Relaxed crystal structures

Ag3AlGe2 (P63/mmc), relaxed in r2SCAN:
{"group": "P6_3/mmc", "cell": {"a": 3.02, "c": 26.464}, "sites": [["Ag", "2a", 0, 0, 0], ["Ag", "4f", "1/3", "2/3", 0.6709], ["Al", "2c", "1/3", "2/3", 0.25], ["Ge", "4f", "1/3", "2/3", 0.0843]]}

Ag3AlGe2 (P-4m2), relaxed in r2SCAN:
{"group": "P-4m2", "cell": {"a": 4.293, "c": 6.304}, "sites": [["Al", "1a", 0, 0, 0], ["Ag", "1b", 0.5, 0.5, 0], ["Ag", "1c", 0.5, 0.5, 0.5], ["Ag", "1d", 0, 0, 0.5], ["Ge", "2g", 0, 0.5, 0.2413]]}

Ag3AlGe2 (Pmma), relaxed in r2SCAN:
{"group": "Pmma", "cell": {"a": 4.013, "b": 4.04, "c": 83.541}, "sites": [["Ge", "2e", 0.25, 0, 0.0085], ["Ge", "2f", 0.25, 0.5, 0.0254], ["Ge", "2f", 0.75, 0.5, 0.0424], ["Ge", "2e", 0.75, 0, 0.0593], ["Ge", "2e", 0.25, 0, 0.0763], ["Ge", "2f", 0.25, 0.5, 0.0932], ["Ge", "2f", 0.75, 0.5, 0.1102], ["Ge", "2e", 0.75, 0, 0.1271], ["Ge", "2e", 0.25, 0, 0.1442], ["Ge", "2f", 0.25, 0.5, 0.1611], ["Ge", "2f", 0.75, 0.5, 0.1782], ["Ge", "2e", 0.75, 0, 0.1958], ["Al", "2e", 0.25, 0, 0.2161], ["Ag", "2f", 0.75, 0.5, 0.2177], ["Ag", "2f", 0.25, 0.5, 0.2408], ["Ag", "2e", 0.75, 0, 0.2424], ["Ag", "2e", 0.25, 0, 0.2661], ["Al", "2f", 0.75, 0.5, 0.2665], ["Ag", "2f", 0.25, 0.5, 0.2907], ["Ag", "2e", 0.75, 0, 0.2908], ["Al", "2e", 0.25, 0, 0.3155], ["Ag", "2f", 0.75, 0.5, 0.3153], ["Ag", "2f", 0.25, 0.5, 0.34], ["Ag", "2e", 0.75, 0, 0.3399], ["Ag", "2e", 0.25, 0, 0.3645], ["Al", "2f", 0.75, 0.5, 0.3646], ["Ag", "2f", 0.25, 0.5, 0.389], ["Ag", "2e", 0.75, 0, 0.3892], ["Al", "2e", 0.25, 0, 0.4137], ["Ag", "2f", 0.75, 0.5, 0.4137], ["Ag", "2f", 0.25, 0.5, 0.4384], ["Ag", "2e", 0.75, 0, 0.4382], ["Ag", "2e", 0.25, 0, 0.4629], ["Al", "2f", 0.75, 0.5, 0.4628], ["Ag", "2f", 0.25, 0.5, 0.487], ["Ag", "2e", 0.75, 0, 0.4874]]}

Ag3Al (I4/mmm), no spin, relaxed in r2SCAN:
{"group": "I4/mmm", "cell": {"a": 4.033, "c": 8.183}, "sites": [["Al", "2a", 0, 0, 0], ["Ag", "2b", 0, 0, 0.5], ["Ag", "4d", 0, 0.5, 0.25]]}

Ag3Al (Pm-3m), no spin, relaxed in r2SCAN:
{"group": "Pm-3m", "cell": {"a": 4.053}, "sites": [["Al", "1a", 0, 0, 0], ["Ag", "3c", 0, 0.5, 0.5]]}

Ag3AlGe2 (Cmmm), relaxed in r2SCAN:
{"group": "Cmmm", "cell": {"a": 3.999, "b": 182.392, "c": 4.054}, "sites": [["Al", "2a", 0, 0, 0], ["Ag", "2c", 0.5, 0, 0.5], ["Ag", "4i", 0.5, 0.0112, 0], ["Ag", "4j", 0, 0.0113, 0.5], ["Ag", "4i", 0, 0.0225, 0], ["Al", "4j", 0.5, 0.0225, 0.5], ["Ag", "4i", 0.5, 0.0338, 0], ["Ag", "4j", 0, 0.0337, 0.5], ["Al", "4i", 0, 0.045, 0], ["Ag", "4j", 0.5, 0.045, 0.5], ["Ag", "4i", 0.5, 0.0562, 0], ["Ag", "4j", 0, 0.0563, 0.5], ["Ag", "4i", 0, 0.0675, 0], ["Al", "4j", 0.5, 0.0675, 0.5], ["Ag", "4i", 0.5, 0.0789, 0], ["Ag", "4j", 0, 0.0787, 0.5], ["Al", "4i", 0, 0.09, 0], ["Ag", "4j", 0.5, 0.0901, 0.5], ["Ag", "4i", 0.5, 0.1013, 0], ["Ag", "4j", 0, 0.1014, 0.5], ["Ag", "4i", 0, 0.1127, 0], ["Al", "4j", 0.5, 0.1125, 0.5], ["Ag", "4i", 0.5, 0.1238, 0], ["Ag", "4j", 0, 0.1236, 0.5], ["Ag", "4i", 0, 0.1354, 0], ["Ag", "4j", 0.5, 0.1356, 0.5], ["Al", "4i", 0.5, 0.1453, 0], ["Ge", "4j", 0.5, 0.1529, 0.5], ["Ge", "4j", 0, 0.1607, 0.5], ["Ge", "4i", 0, 0.1684, 0], ["Ge", "4i", 0.5, 0.1762, 0], ["Ge", "4j", 0.5, 0.184, 0.5], ["Ge", "4j", 0, 0.1918, 0.5], ["Ge", "4i", 0, 0.1995, 0], ["Ge", "4i", 0.5, 0.2073, 0], ["Ge", "4j", 0.5, 0.215, 0.5], ["Ge", "4j", 0, 0.2229, 0.5], ["Ge", "4i", 0, 0.2306, 0], ["Ge", "4i", 0.5, 0.2384, 0], ["Ge", "4j", 0.5, 0.2461, 0.5]]}

Ag2Al (Immm), no spin, relaxed in r2SCAN:
{"group": "Immm", "cell": {"a": 3.021, "b": 8.968, "c": 3.624}, "sites": [["Al", "2a", 0, 0, 0], ["Ag", "4g", 0, 0.3404, 0]]}

Ag3AlGe2 (P3), relaxed in r2SCAN:
{"group": "P3", "cell": {"a": 7.75, "c": 26.143}, "sites": [["Ge", "1a", 0, 0, 0.1462], ["Ge", "3d", 0.5076, 0.0045, 0.1463], ["Ge", "1c", "2/3", "1/3", 0.1078], ["Ge", "3d", 0.1634, 0.3354, 0.111], ["Ge", "1c", "2/3", "1/3", 0.015], ["Ge", "3d", 0.1654, 0.3352, 0.017], ["Ge", "1b", "1/3", "2/3", 0.981], ["Ge", "3d", 0.3311, 0.1672, 0.9828], ["Ge", "1b", "1/3", "2/3", 0.8863], ["Ge", "3d", 0.3295, 0.1644, 0.8894], ["Ge", "1a", 0, 0, 0.8504], ["Ge", "3d", 0.5027, 0.005, 0.8523], ["Al", "3d", 0.6042, 0.0926, 0.2391], ["Ag", "3d", 0.7732, 0.8032, 0.2321], ["Al", "1a", 0, 0, 0.3248], ["Ag", "3d", 0.4187, 0.1414, 0.3206], ["Ag", "3d", 0.5698, 0.853, 0.3176], ["Al", "1b", "1/3", "2/3", 0.4075], ["Ag", "3d", 0.6084, 0.0893, 0.408], ["Ag", "3d", 0.7629, 0.8169, 0.4101], ["Al", "1a", 0, 0, 0.4985], ["Ag", "3d", 0.4238, 0.1477, 0.4975], ["Ag", "3d", 0.5652, 0.8527, 0.4978], ["Al", "1b", "1/3", "2/3", 0.5872], ["Ag", "3d", 0.6099, 0.0927, 0.5872], ["Ag", "3d", 0.7629, 0.8157, 0.5855], ["Al", "1a", 0, 0, 0.6691], ["Ag", "3d", 0.4196, 0.1457, 0.677], ["Ag", "3d", 0.5699, 0.8544, 0.675], ["Al", "1b", "1/3", "2/3", 0.7586], ["Al", "3d", 0.6075, 0.0896, 0.759], ["Ag", "3d", 0.7628, 0.8162, 0.7636]]}

Ag5Al (Cmmm), no spin, relaxed in r2SCAN:
{"group": "Cmmm", "cell": {"a": 4.115, "b": 12.075, "c": 4.076}, "sites": [["Al", "2a", 0, 0, 0], ["Ag", "2c", 0.5, 0, 0.5], ["Ag", "4i", 0.5, 0.1632, 0], ["Ag", "4j", 0, 0.1643, 0.5]]}

Ag3AlGe2 (Imma), relaxed in r2SCAN:
{"group": "Imma", "cell": {"a": 3.989, "b": 4.05, "c": 168.274}, "sites": [["Ag", "4e", 0, 0.25, 0.1196], ["Ag", "4e", 0, 0.25, 0.1459], ["Ag", "4e", 0, 0.25, 0.1704], ["Ag", "4e", 0, 0.25, 0.1947], ["Ag", "4e", 0, 0.25, 0.2194], ["Ag", "4e", 0, 0.25, 0.2435], ["Ag", "4e", 0, 0.25, 0.293], ["Ag", "4e", 0, 0.25, 0.342], ["Ag", "4e", 0, 0.25, 0.3667], ["Ag", "4e", 0, 0.25, 0.6209], ["Ag", "4e", 0, 0.25, 0.6459], ["Ag", "4e", 0, 0.25, 0.6702], ["Ag", "4e", 0, 0.25, 0.6948], ["Ag", "4e", 0, 0.25, 0.7192], ["Ag", "4e", 0, 0.25, 0.7437], ["Ag", "4e", 0, 0.25, 0.7685], ["Ag", "4e", 0, 0.25, 0.8175], ["Ag", "4e", 0, 0.25, 0.8668], ["Al", "4e", 0, 0.25, 0.2685], ["Al", "4e", 0, 0.25, 0.3175], ["Al", "4e", 0, 0.25, 0.392], ["Al", "4e", 0, 0.25, 0.793], ["Al", "4e", 0, 0.25, 0.842], ["Al", "4e", 0, 0.25, 0.8907], ["Ge", "4e", 0, 0.25, 0.0127], ["Ge", "4e", 0, 0.25, 0.0464], ["Ge", "4e", 0, 0.25, 0.0801], ["Ge", "4e", 0, 0.25, 0.4284], ["Ge", "4e", 0, 0.25, 0.4621], ["Ge", "4e", 0, 0.25, 0.4958], ["Ge", "4e", 0, 0.25, 0.5295], ["Ge", "4e", 0, 0.25, 0.5632], ["Ge", "4e", 0, 0.25, 0.5982], ["Ge", "4e", 0, 0.25, 0.9115], ["Ge", "4e", 0, 0.25, 0.9453], ["Ge", "4e", 0, 0.25, 0.979]]}

Ag3Al (Pmma), no spin, relaxed in r2SCAN:
{"group": "Pmma", "cell": {"a": 4.213, "b": 3.807, "c": 8.328}, "sites": [["Al", "2e", 0.25, 0, 0.1301], ["Ag", "2f", 0.75, 0.5, 0.1141], ["Ag", "2f", 0.25, 0.5, 0.3676], ["Ag", "2e", 0.75, 0, 0.3711]]}

Ag3AlGe2 (P21/m), relaxed in r2SCAN:
{"group": "P2_1/m", "cell": {"a": 5.737, "b": 4.062, "c": 39.218, "beta": 92.45}, "sites": [["Ag", "2e", 0.0251, 0.25, 0.295], ["Ag", "2e", 0.0556, 0.25, 0.3721], ["Ag", "2e", 0.0806, 0.25, 0.4487], ["Ag", "2e", 0.1819, 0.25, 0.5915], ["Ag", "2e", 0.214, 0.25, 0.6637], ["Ag", "2e", 0.5258, 0.25, 0.2991], ["Ag", "2e", 0.582, 0.25, 0.4438], ["Ag", "2e", 0.5988, 0.25, 0.2289], ["Ag", "2e", 0.6494, 0.25, 0.5162], ["Ag", "2e", 0.6809, 0.25, 0.5922], ["Ag", "2e", 0.7124, 0.25, 0.6658], ["Ag", "2e", 0.7233, 0.25, 0.7425], ["Al", "2e", 0.1495, 0.25, 0.52], ["Al", "2e", 0.161, 0.25, 0.2059], ["Al", "2e", 0.2326, 0.25, 0.7323], ["Al", "2e", 0.5496, 0.25, 0.3716], ["Ge", "2e", 0.0915, 0.25, 0.7946], ["Ge", "2e", 0.0932, 0.25, 0.8984], ["Ge", "2e", 0.1237, 0.25, 0.0002], ["Ge", "2e", 0.1525, 0.25, 0.1021], ["Ge", "2e", 0.3401, 0.25, 0.8487], ["Ge", "2e", 0.3618, 0.25, 0.9492], ["Ge", "2e", 0.3912, 0.25, 0.0512], ["Ge", "2e", 0.4151, 0.25, 0.1541]]}
